Relaxed structures: Fd-3m MgAl2O4(110) on F-43m BP(110)

1 cell of MgAl2O4(110) on 3 of BP(110), with [1-10] along [1-1-2]; the film is strained by −2.7% and −2.7% in the plane and +1.8% along its normal. The learned potential PET-MAD placed the film on the substrate, for up to three pairs of terminations. DFT then relaxed up to 6 Å on each side of the interface, with the rest of the substrate held and the rest of the film rigid, and the same atoms of each slab alone.

The strained slab of Fd-3m MgAl2O4(110) alone (28 Al, 14 Mg and 56 O atoms), relaxed in r2SCAN+rVV10:
98
Lattice="3.201 4.527 0 -6.4021 4.527 0 0 0 33.6" pbc="T T F"
O 0.045 2.048 6.618
O -3.229 5.238 6.863
Al -4.713 6.241 6.978
Mg -0.614 3.448 7.856
Mg 2.534 4.977 7.9
O -3.78 7.48 7.862
O -0.683 5.348 8.077
Al -2.234 6.234 8.13
O -2.381 2.948 8.23
Al -3.671 4.117 8.294
O -5.206 5.168 8.351
O -1.401 7.411 9.27
Al 0.167 6.29 9.435
O -3.098 5.383 9.499
O 0.241 2.891 9.669
O 1.703 5.254 9.667
Al -4.68 6.329 9.694
Al -0.681 1.834 10.982
O -2.294 2.774 10.999
Al 0.943 4.101 10.97
Mg -2.236 4.648 11.049
O -0.484 5.299 10.974
O -4.008 7.425 11.011
Mg -2.2 7.997 10.955
O -5.449 5.371 11.059
O 0.217 2.906 12.276
O 1.663 5.278 12.276
Al -4.662 6.355 12.446
Al 0.139 6.355 12.446
O -3.139 5.278 12.616
O -1.385 7.433 12.615
O -2.416 2.887 13.897
Mg -0.622 3.496 13.897
Al -3.863 4.091 13.897
Mg 2.5 4.685 13.898
O -5.31 5.297 13.898
O -0.642 5.39 13.897
Al -2.262 6.354 13.897
O -3.881 7.319 13.897
O -3.139 5.278 15.179
O -1.384 7.433 15.179
Al -4.662 6.355 15.349
Al 0.139 6.355 15.349
O 0.215 2.906 15.518
O 1.663 5.278 15.518
Al -0.661 1.827 16.8
O -2.281 2.793 16.8
Al 0.939 4.091 16.8
Mg -2.302 4.685 16.8
O -0.508 5.297 16.8
O -5.443 5.39 16.799
O -4.016 7.414 16.8
Mg -2.223 8.023 16.799
O 0.217 2.906 18.082
O 1.663 5.278 18.081
Al -4.662 6.355 18.251
Al 0.139 6.355 18.252
O -3.139 5.278 18.421
O -1.385 7.433 18.421
O -2.416 2.887 19.703
Mg -0.622 3.496 19.702
Al -3.863 4.091 19.703
Mg 2.5 4.685 19.703
O -5.31 5.297 19.703
O -0.642 5.39 19.702
Al -2.262 6.354 19.703
O -3.881 7.319 19.703
O -3.139 5.278 20.984
O -1.384 7.433 20.984
Al -4.662 6.355 21.154
Al 0.139 6.355 21.154
O 0.215 2.906 21.323
O 1.663 5.278 21.324
Mg -2.242 4.636 22.549
O -3.995 7.428 22.53
Al -0.669 1.821 22.627
O -2.274 2.768 22.619
Al 0.926 4.11 22.612
O -0.496 5.317 22.593
O -5.454 5.383 22.582
Mg -2.186 8.015 22.639
O 0.242 2.885 23.923
O 1.699 5.249 23.928
Al -4.64 6.386 23.889
O -3.232 5.203 24.092
Al 0.21 6.352 24.155
O -1.369 7.457 24.321
O -3.726 7.259 25.24
Al -2.226 6.17 25.292
O -0.693 5.341 25.355
O -2.39 2.937 25.52
Al -3.744 4.106 25.465
Mg -0.572 3.507 25.72
Mg 2.238 4.552 25.688
O -5.433 5.127 25.766
Al -4.575 6.436 26.616
O -3.128 5.375 26.727
O 0.962 3.352 26.966
